Relaxed surfaces of Ta4N5 (I4/m)

Miller indices refer to the conventional cell with roughly a = 6.8 Å, c = 4.3 Å. A slab's termination, or an adsorbate's site, needn't be the most stable one. Unless it was free, the lattice is the bulk crystal's, which may come from another functional.

A (001) slab (25 N and 20 Ta atoms), relaxed in r2SCAN:
45
Lattice="6.862 0 0 0 6.862 0 0 0 23.4343" pbc="T T F"
N 3.431 3.431 7.255
N 4.698 0.653 7.359
N 0.653 2.164 7.359
N 6.209 4.698 7.359
N 2.164 6.209 7.359
Ta 2.597 1.389 7.582
Ta 5.473 2.597 7.582
Ta 1.389 4.265 7.582
Ta 4.265 5.473 7.582
Ta 4.936 0.69 9.535
Ta 0.69 1.926 9.535
Ta 6.172 4.936 9.535
Ta 1.926 6.172 9.535
N 0 0 9.618
N 2.795 1.338 9.604
N 5.524 2.795 9.604
N 1.338 4.067 9.604
N 4.067 5.524 9.604
N 4.712 0.638 11.717
Ta 2.691 1.483 11.717
N 0.638 2.15 11.717
Ta 5.379 2.691 11.717
N 3.431 3.431 11.717
Ta 1.483 4.171 11.717
N 6.224 4.712 11.717
Ta 4.171 5.379 11.717
N 2.15 6.224 11.717
N 0 0 13.816
N 2.795 1.338 13.831
N 5.524 2.795 13.831
N 1.338 4.067 13.831
N 4.067 5.524 13.831
Ta 4.936 0.69 13.899
Ta 0.69 1.926 13.899
Ta 6.172 4.936 13.899
Ta 1.926 6.172 13.899
Ta 2.597 1.389 15.852
Ta 5.473 2.597 15.852
Ta 1.389 4.265 15.852
Ta 4.265 5.473 15.852
N 4.698 0.653 16.076
N 0.653 2.164 16.076
N 6.209 4.698 16.076
N 2.164 6.209 16.076
N 3.431 3.431 16.179

A (310) slab (25 N and 20 Ta atoms), relaxed in r2SCAN:
45
Lattice="4.2672 0 0 2.1336 10.8497 0 0 0 23.7751" pbc="T T F"
N 4.267 0.027 7.359
N 4.267 8.637 7.41
N 2.134 2.08 7.484
N 4.267 4.271 7.463
N 2.134 6.65 7.48
Ta 4.267 6.244 7.609
Ta 4.267 2.296 7.687
Ta 2.134 8.781 7.702
Ta 4.267 10.814 7.779
Ta 4.267 4.432 9.579
Ta 2.134 2.108 9.68
N 4.267 2.213 9.743
Ta 2.134 6.397 9.702
N 4.267 6.621 9.687
N 2.134 8.653 9.677
Ta 4.267 8.77 9.713
N 2.134 0.029 9.755
N 2.134 4.261 9.833
Ta 2.134 0.067 11.833
Ta 2.134 8.525 11.798
Ta 4.267 2.103 11.942
N 2.134 2.255 11.9
N 4.267 4.29 11.866
N 2.134 6.51 11.888
N 4.267 8.729 11.909
N 2.134 10.765 11.876
Ta 2.134 4.494 11.977
N 2.134 8.758 13.942
N 4.267 2.141 14.02
N 4.267 10.807 14.032
Ta 4.267 0.062 14.095
Ta 4.267 4.25 14.062
N 2.134 4.367 14.098
N 4.267 6.399 14.088
Ta 2.134 6.623 14.073
Ta 4.267 8.588 14.196
Ta 4.267 2.206 15.996
Ta 2.134 4.239 16.073
Ta 4.267 10.724 16.088
Ta 4.267 6.775 16.167
N 4.267 0.09 16.291
N 2.134 6.37 16.295
N 4.267 8.749 16.312
N 2.134 2.143 16.416
N 4.267 4.382 16.365
